Relaxed surfaces of SiTaAs (P4/nmm)

Miller indices refer to the conventional cell with roughly a = 3.5 Å, c = 7.8 Å. A slab's termination, or an adsorbate's site, needn't be the most stable one. Unless it was free, the lattice is the bulk crystal's, which may come from another functional.

A (001) slab with NH3 added as an adsorbate (As16H3NSi16Ta16), relaxed in r2SCAN with the first 24 atoms held:
52
Lattice="7.004 0 0 0 7.004 0 0 0 28.8653" pbc="T T F"
As 2.626 2.626 6.174
As 6.128 2.626 6.174
As 2.626 6.128 6.174
As 6.128 6.128 6.174
Ta 0.875 0.875 7.262
Ta 4.377 0.875 7.262
Ta 0.875 4.377 7.262
Ta 4.377 4.377 7.262
Si 2.626 0.875 9.246
Si 6.128 0.875 9.246
Si 0.875 2.626 9.246
Si 4.377 2.626 9.246
Si 2.626 4.377 9.246
Si 6.128 4.377 9.246
Si 0.875 6.128 9.246
Si 4.377 6.128 9.246
Ta 2.626 2.626 11.26
Ta 6.128 2.626 11.26
Ta 2.626 6.128 11.26
Ta 6.128 6.128 11.26
As 0.875 0.875 12.327
As 4.377 0.875 12.327
As 0.875 4.377 12.327
As 4.377 4.377 12.327
As 2.625 2.626 14.035
As 6.127 2.626 14.033
As 2.625 6.128 14.041
As 6.127 6.128 14.035
Ta 0.867 0.882 15.1
Ta 4.383 0.882 15.101
Ta 0.867 4.371 15.1
Ta 4.383 4.371 15.101
Si 2.625 0.884 17.097
Si 6.127 0.885 17.137
Si 0.864 2.626 17.136
Si 4.386 2.626 17.138
Si 2.625 4.369 17.097
Si 6.127 4.368 17.137
Si 0.865 6.128 17.097
Si 4.384 6.128 17.096
Ta 2.626 6.128 19.039
Ta 2.62 2.626 19.109
Ta 6.126 6.128 19.109
Ta 6.132 2.626 19.196
As 0.93 0.818 20.168
As 4.32 0.82 20.167
As 0.93 4.435 20.168
As 4.32 4.433 20.167
N 6.184 2.626 21.643
H 5.701 1.804 22.002
H 0.129 2.626 22.008
H 5.701 3.449 22.002

A (001) slab with NH3 added as an adsorbate (As16H3NSi16Ta16), relaxed in r2SCAN with the first 24 atoms held:
52
Lattice="7.004 0 0 0 7.004 0 0 0 28.8653" pbc="T T F"
As 2.626 2.626 6.174
As 6.128 2.626 6.174
As 2.626 6.128 6.174
As 6.128 6.128 6.174
Ta 0.875 0.875 7.262
Ta 4.377 0.875 7.262
Ta 0.875 4.377 7.262
Ta 4.377 4.377 7.262
Si 2.626 0.875 9.246
Si 6.128 0.875 9.246
Si 0.875 2.626 9.246
Si 4.377 2.626 9.246
Si 2.626 4.377 9.246
Si 6.128 4.377 9.246
Si 0.875 6.128 9.246
Si 4.377 6.128 9.246
Ta 2.626 2.626 11.26
Ta 6.128 2.626 11.26
Ta 2.626 6.128 11.26
Ta 6.128 6.128 11.26
As 0.875 0.875 12.327
As 4.377 0.875 12.327
As 0.875 4.377 12.327
As 4.377 4.377 12.327
As 2.622 2.622 14.039
As 6.132 2.622 14.039
As 2.622 6.132 14.039
As 6.132 6.132 14.039
Ta 0.875 0.875 15.113
Ta 4.378 0.875 15.1
Ta 0.875 4.378 15.1
Ta 4.377 4.377 15.096
Si 2.631 0.875 17.128
Si 6.124 0.875 17.13
Si 0.875 2.631 17.128
Si 4.377 2.626 17.101
Si 2.626 4.377 17.101
Si 6.127 4.377 17.103
Si 0.875 6.124 17.13
Si 4.377 6.127 17.103
Ta 2.669 2.669 19.09
Ta 6.085 2.668 19.093
Ta 2.668 6.085 19.093
Ta 6.086 6.086 19.095
As 0.878 0.878 19.919
As 4.376 4.376 20.246
As 4.374 0.872 20.283
As 0.872 4.374 20.283
N 0.95 0.95 22.123
H 1.899 0.721 22.401
H 0.721 1.899 22.401
H 0.289 0.289 22.513
